Relaxed structures from a DFT study of the aqueous equilibrium [Ru(C2H3O2)(H2O)5]²⁺ + C2H3O2⁻ ⇌ [Ru(C2H3O2)2(H2O)4]⁺ + H2O; ligand, in any protonation state: acetate

They can include metastable forms and fragments. Learned potentials proposed many of the starting structures.

A dissolved species (4 C, 14 H, 8 O and 1 Ru atoms, charge +1, doublet), relaxed in B3LYP-D4 in a continuum of water:
27
pbc="F F F"
Ru 0.941 0.009 0.239
O -0.038 -0.113 -1.492
C -0.497 -1.19 -2.064
C -1.194 -0.947 -3.375
O -0.381 -2.332 -1.587
H -2.037 -0.256 -3.215
H -1.557 -1.887 -3.805
H -0.497 -0.457 -4.072
O -0.772 0.104 1.254
C -1.45 1.174 1.558
C -2.705 0.909 2.345
O -1.108 2.326 1.238
H -2.443 0.402 3.286
H -3.238 1.843 2.558
H -3.354 0.226 1.775
O 1.979 0.294 2.017
O 0.916 -2.057 0.615
O 2.733 -0.248 -0.777
O 1.07 2.077 -0.106
H 0.396 -2.278 1.407
H 0.235 2.401 0.357
H 2.528 1.094 2.083
H 3.245 -1.051 -0.572
H 0.388 -2.389 -0.177
H 2.516 -0.45 2.343
H 0.968 2.298 -1.047
H 3.357 0.498 -0.784

A dissolved species (4 C, 14 H, 8 O and 1 Ru atoms, charge +1, doublet), relaxed in B3LYP-D4 in a continuum of water:
27
pbc="F F F"
Ru 0.639 0.723 0.063
O 0.261 -0.932 1.11
C -0.55 -1.054 2.122
C -0.596 -2.436 2.716
O -1.239 -0.123 2.576
H -1.282 -2.471 3.57
H 0.416 -2.731 3.031
H -0.92 -3.151 1.944
O -0.84 0.312 -1.207
C -0.779 -0.432 -2.275
C -2.084 -0.56 -3.015
O 0.255 -0.997 -2.67
H -1.972 -1.201 -3.898
H -2.429 0.441 -3.318
H -2.845 -0.979 -2.339
O 1.156 2.368 -1.093
O 2.086 -0.395 -0.97
O 2.079 1.245 1.467
O -0.731 1.924 1.108
H 1.043 3.248 -0.693
H 2.034 2.352 -1.514
H 1.535 -0.769 -1.728
H 2.395 -1.157 -0.451
H 1.935 2.07 1.963
H 3.009 1.241 1.178
H -1.097 1.263 1.774
H -1.479 2.2 0.55

A dissolved species (4 C, 14 H, 8 O and 1 Ru atoms, charge +1, doublet), relaxed in B3LYP-D4 in a continuum of water:
27
pbc="F F F"
Ru 0.867 0.3 0.246
O -0.019 0.229 -1.536
C -0.233 -0.83 -2.266
C -0.895 -0.543 -3.587
O 0.081 -1.983 -1.925
H -1.833 0.006 -3.416
H -1.095 -1.472 -4.134
H -0.238 0.108 -4.185
O -0.89 0.562 1.148
C -1.559 -0.324 1.832
C -2.85 0.193 2.41
O -1.184 -1.494 2.01
H -2.635 1.039 3.081
H -3.487 0.574 1.596
H -3.376 -0.597 2.96
O 1.813 0.502 2.086
O 0.94 -1.762 0.528
O 2.714 0.144 -0.696
O 0.899 2.405 -0.011
H 0.163 -1.905 1.143
H 0.224 2.854 0.529
H 2.31 1.323 2.247
H 3.281 -0.6 -0.424
H 0.648 -2.097 -0.367
H 2.375 -0.238 2.377
H 0.706 2.667 -0.929
H 3.274 0.939 -0.717

A dissolved species (4 C, 14 H, 8 O and 1 Ru atoms, charge +1, doublet), relaxed in B3LYP-D4 in a continuum of water:
27
pbc="F F F"
Ru -0.633 -0.78 -0.128
O 1.045 -0.602 -1.218
C 2.261 -0.558 -0.76
C 3.315 -0.309 -1.806
O 2.556 -0.696 0.442
H 4.32 -0.394 -1.377
H 3.173 0.703 -2.219
H 3.193 -1.022 -2.636
O -0.57 1.177 0.251
C -0.998 1.774 1.324
C -0.588 3.215 1.452
O -1.718 1.215 2.174
H -0.903 3.625 2.419
H -1.055 3.791 0.637
H 0.502 3.303 1.334
O -0.697 -2.803 -0.576
O -2.401 -0.946 0.951
O -1.627 -0.405 -1.946
O 0.361 -1.263 1.641
H -3.209 -0.807 0.427
H -1.002 -0.164 -2.653
H 0.106 -0.714 2.401
H -1.194 -3.066 -1.37
H -2.262 0.332 -1.9
H -0.962 -3.403 0.143
H 1.314 -1.035 1.402
H -2.327 -0.166 1.591

A dissolved species (4 C, 14 H, 8 O and 1 Ru atoms, charge +1, doublet), relaxed in B3LYP-D4 in a continuum of water:
27
pbc="F F F"
Ru 0 -0.085 -0.196
O -1.286 1.537 -0.284
C -2.298 1.779 0.417
C -3.031 3.071 0.275
O -2.758 0.938 1.289
H -4.075 2.864 -0.007
H -3.047 3.579 1.251
H -2.553 3.708 -0.478
O 1.293 -1.634 -0.288
C 2.283 -1.858 0.518
C 3.079 -3.099 0.21
O 2.577 -1.122 1.482
H 2.416 -3.977 0.262
H 3.91 -3.217 0.915
H 3.464 -3.04 -0.82
O 0.875 0.797 1.48
O -1.214 -1.009 1.023
O -0.928 -1.029 -1.835
O 1.283 0.989 -1.467
H -1.62 -1.79 0.608
H -0.348 -1.669 -2.283
H 1.651 0.171 1.646
H 1.191 0.828 -2.422
H 1.322 1.954 -1.347
H -2.19 0.057 1.276
H -1.24 -0.422 -2.528
H 1.246 1.678 1.301

A dissolved species (4 C, 12 H, 7 O and 1 Ru atoms, charge +1, doublet), relaxed in B3LYP-D4 in a continuum of water:
24
pbc="F F F"
Ru 0.015 -0.07 -0.821
O 0.674 0.302 1.021
C 1.602 1.151 1.363
C 2.018 1.072 2.806
O 2.101 1.979 0.581
H 2.323 0.042 3.046
H 1.152 1.315 3.442
H 2.838 1.77 3.014
O -1.893 0.239 -0.134
C -2.016 -0.99 0.22
C -3.262 -1.527 0.821
O -0.985 -1.705 -0.019
H -3.979 -1.724 0.006
H -3.058 -2.465 1.352
H -3.706 -0.781 1.494
O 1.919 -0.727 -1.399
O -0.748 -0.497 -2.694
O 0.744 1.745 -1.578
H 0.054 2.424 -1.671
H -0.129 -0.501 -3.444
H 1.959 -1.647 -1.714
H 2.364 -0.184 -2.073
H 1.351 2.042 -0.824
H -1.339 -1.264 -2.795

A dissolved species (4 C, 12 H, 7 O and 1 Ru atoms, charge +1, doublet), relaxed in B3LYP-D4 in a continuum of water:
24
pbc="F F F"
Ru 0.001 -0.102 -0.81
O 0.644 0.317 1.033
C 1.511 1.223 1.38
C 1.929 1.17 2.824
O 1.951 2.09 0.604
H 1.063 1.433 3.452
H 2.749 1.871 3.018
H 2.229 0.145 3.089
O -1.892 0.304 -0.134
C -2.073 -0.911 0.238
C -3.342 -1.38 0.847
O -1.076 -1.678 0.013
H -4.082 -1.513 0.04
H -3.192 -2.338 1.36
H -3.729 -0.619 1.54
O 1.884 -0.869 -1.299
O -0.746 -0.596 -2.677
O 0.686 1.717 -1.591
H 1.268 2.051 -0.832
H -0.12 -0.628 -3.421
H 1.881 -1.679 -1.839
H 2.52 -0.26 -1.716
H 1.264 1.622 -2.368
H -1.328 -1.373 -2.751

A dissolved species (4 C, 12 H, 7 O and 1 Ru atoms, charge +1, doublet), relaxed in B3LYP-D4 in a continuum of water:
24
pbc="F F F"
Ru 0.566 0.271 -0.567
O -0.419 -1.372 -1.303
C 0.279 -2.171 -0.583
C 0.053 -3.638 -0.563
O 1.163 -1.589 0.133
H -0.285 -3.982 -1.55
H -0.745 -3.85 0.169
H 0.965 -4.162 -0.251
O -0.741 0.309 0.935
C -1.423 1.339 1.35
C -2.15 1.123 2.648
O -1.492 2.415 0.73
H -2.85 0.281 2.536
H -2.696 2.027 2.945
H -1.426 0.845 3.429
O 1.751 1.708 0.4
O -0.25 1.979 -1.471
O 1.924 0.144 -2.12
H -0.827 2.34 -0.722
H 2.437 -0.676 -2.228
H 1.818 2.57 -0.048
H -0.845 1.768 -2.21
H 2.532 0.893 -2.248
H 2.662 1.426 0.592

A dissolved species (4 C, 14 H, 8 O and 1 Ru atoms, charge +1, doublet), relaxed in B3LYP-D4 in a continuum of water:
27
pbc="F F F"
Ru -0.308 -0.775 0.447
O -0.898 0.043 -1.27
C -0.27 0.006 -2.413
C -1.005 0.68 -3.54
O 0.833 -0.539 -2.582
H -1.965 0.166 -3.704
H -1.234 1.72 -3.26
H -0.41 0.66 -4.461
O 0.199 1.012 1.167
C 1.404 1.489 1.31
C 1.452 2.869 1.909
O 2.436 0.875 0.993
H 0.999 2.844 2.913
H 0.849 3.556 1.295
H 2.485 3.232 1.975
O -2.261 -0.362 1.164
O 0.196 -1.624 2.277
O 1.604 -1.283 -0.207
O -0.953 -2.625 -0.246
H -2.27 0.377 1.797
H -2.871 -0.095 0.453
H 0.873 -2.323 2.262
H -0.529 -1.936 2.846
H 1.539 -1.086 -1.186
H 2.151 -0.544 0.188
H -1.756 -2.999 0.157
H -0.291 -3.338 -0.286

A dissolved species (4 C, 14 H, 8 O and 1 Ru atoms, charge +1, doublet), relaxed in B3LYP-D4 in a continuum of water:
27
pbc="F F F"
Ru -0.045 -0.296 0.111
O -0.079 -1.223 -1.68
C -0.483 -0.717 -2.807
C -0.329 -1.626 -3.997
O -0.976 0.422 -2.918
H -0.995 -2.495 -3.867
H 0.702 -2.006 -4.045
H -0.587 -1.102 -4.926
O 0.05 0.505 1.973
C 0.63 1.605 2.322
C 0.324 2.087 3.714
O 1.41 2.235 1.572
H -0.756 2.285 3.798
H 0.57 1.295 4.438
H 0.89 2.997 3.948
O 1.032 -1.98 0.764
O -1.833 -1.196 0.592
O -1.11 1.377 -0.538
O 1.683 0.656 -0.382
H 2.481 0.105 -0.296
H -2.495 -0.645 1.045
H 1.025 -2.706 0.115
H -1.134 1.219 -1.535
H 1.737 1.404 0.322
H 0.706 -2.366 1.596
H -0.634 2.211 -0.388
H -1.787 -2.044 1.069

A dissolved species with 12 outer waters (4 C, 38 H, 20 O and 1 Ru atoms, charge +1, doublet), relaxed in B3LYP-D4 in a continuum of water:
63
pbc="F F F"
Ru -0.163 -0.538 0.403
O -1.024 -0.549 -1.448
C -1.271 -1.579 -2.193
C -1.772 -1.264 -3.577
O -1.097 -2.757 -1.819
H -2.605 -0.549 -3.519
H -2.086 -2.176 -4.098
H -0.961 -0.777 -4.142
O -1.968 -0.149 1.245
C -2.721 -0.983 1.906
C -4.004 -0.397 2.434
O -2.424 -2.173 2.104
H -3.771 0.425 3.127
H -4.583 0.031 1.602
H -4.597 -1.162 2.949
O 0.733 -0.416 2.234
O -0.3 -2.619 0.663
O 1.647 -0.803 -0.49
O 0.103 1.514 0.16
H -1.099 -2.687 1.256
H -0.063 2.123 0.916
H 1.381 0.34 2.311
H 2.172 -1.612 -0.218
H -0.601 -2.912 -0.24
H 1.219 -1.253 2.515
H -0.287 1.894 -0.665
H 2.244 -0.001 -0.486
O -0.785 2.096 -2.306
H -1.665 2.522 -2.152
H -0.956 1.132 -2.266
O 3.112 1.422 -0.397
H 2.657 2.116 -0.955
H 4.031 1.389 -0.701
O 2.945 -2.97 0.287
H 2.586 -3.797 -0.144
H 3.902 -2.98 0.13
O -2.847 2.502 1.048
H -2.122 3.049 1.388
H -2.508 1.579 1.107
O 2.034 -2.611 2.847
H 2.771 -2.473 3.461
H 2.451 -2.815 1.974
O 1.798 3.291 -1.845
H 0.953 2.882 -2.124
H 1.529 3.944 -1.154
O 0.408 -4.702 -3.043
H -0.185 -3.98 -2.73
H 0.918 -4.312 -3.769
O 1.968 -5.193 -0.843
H 1.389 -5.666 -0.226
H 1.407 -5.022 -1.642
O 0.289 3.276 2.177
H 1.112 2.788 2.416
H -0.195 3.43 3.002
O 2.456 1.624 2.256
H 3.224 1.605 2.846
H 2.808 1.611 1.33
O -3.209 3.127 -1.597
H -3.308 4.089 -1.665
H -3.113 2.943 -0.628
O 1.043 5.044 0.165
H 0.716 4.499 0.917
H 0.288 5.593 -0.094

A dissolved species with 12 outer waters (4 C, 38 H, 20 O and 1 Ru atoms, charge +1, doublet), relaxed in B3LYP-D4 in a continuum of water:
63
pbc="F F F"
Ru 0.662 0.358 -0.075
O -0.328 2.178 0.134
C -1.459 2.385 0.706
C -1.967 3.803 0.673
O -2.116 1.493 1.299
H -3.053 3.829 0.826
H -1.483 4.356 1.496
H -1.695 4.296 -0.27
O 1.638 -1.453 -0.355
C 2.283 -2.12 0.543
C 2.714 -3.507 0.136
O 2.555 -1.673 1.679
H 1.85 -4.07 -0.247
H 3.168 -4.037 0.982
H 3.446 -3.43 -0.683
O 1.851 0.823 1.517
O -0.632 -0.576 1.196
O -0.619 -0.052 -1.603
O 1.999 1.274 -1.325
H -1.112 -1.373 0.796
H -0.761 -0.989 -1.906
H 2.184 -0.062 1.841
H 2.096 0.862 -2.232
H 1.834 2.258 -1.443
H -1.327 0.137 1.377
H -0.591 0.548 -2.415
H 1.399 1.321 2.274
O 1.278 3.811 -1.348
H 0.585 3.474 -0.737
H 0.792 4 -2.182
O 0.265 -1.976 3.396
H -0.074 -1.403 2.67
H 1.184 -2.138 3.112
O -1.207 -2.591 -2.271
H -1.55 -2.767 -1.36
H -1.979 -2.631 -2.855
O 0.65 2.062 3.468
H 1.211 2.737 3.88
H 0.5 1.378 4.173
O 2.077 0.165 -3.741
H 1.9 -0.8 -3.561
H 2.873 0.206 -4.292
O -0.431 1.321 -3.806
H -0.385 2.301 -3.751
H 0.488 1.023 -3.986
O -2.05 -2.572 0.312
H -2.879 -2.044 0.387
H -1.987 -3.171 1.098
O 1.544 -2.335 -2.938
H 1.657 -2.074 -1.993
H 0.591 -2.546 -2.973
O -1.426 -4.041 2.524
H -0.816 -3.382 2.931
H -2.101 -4.212 3.197
O -0.233 4.112 -3.676
H -1.06 4.61 -3.565
H 0.188 4.497 -4.462
O -3.958 -0.578 0.313
H -3.437 0.19 0.617
H -4.755 -0.574 0.865
O 0.297 0.053 5.263
H -0.565 0.055 5.706
H 0.277 -0.734 4.664
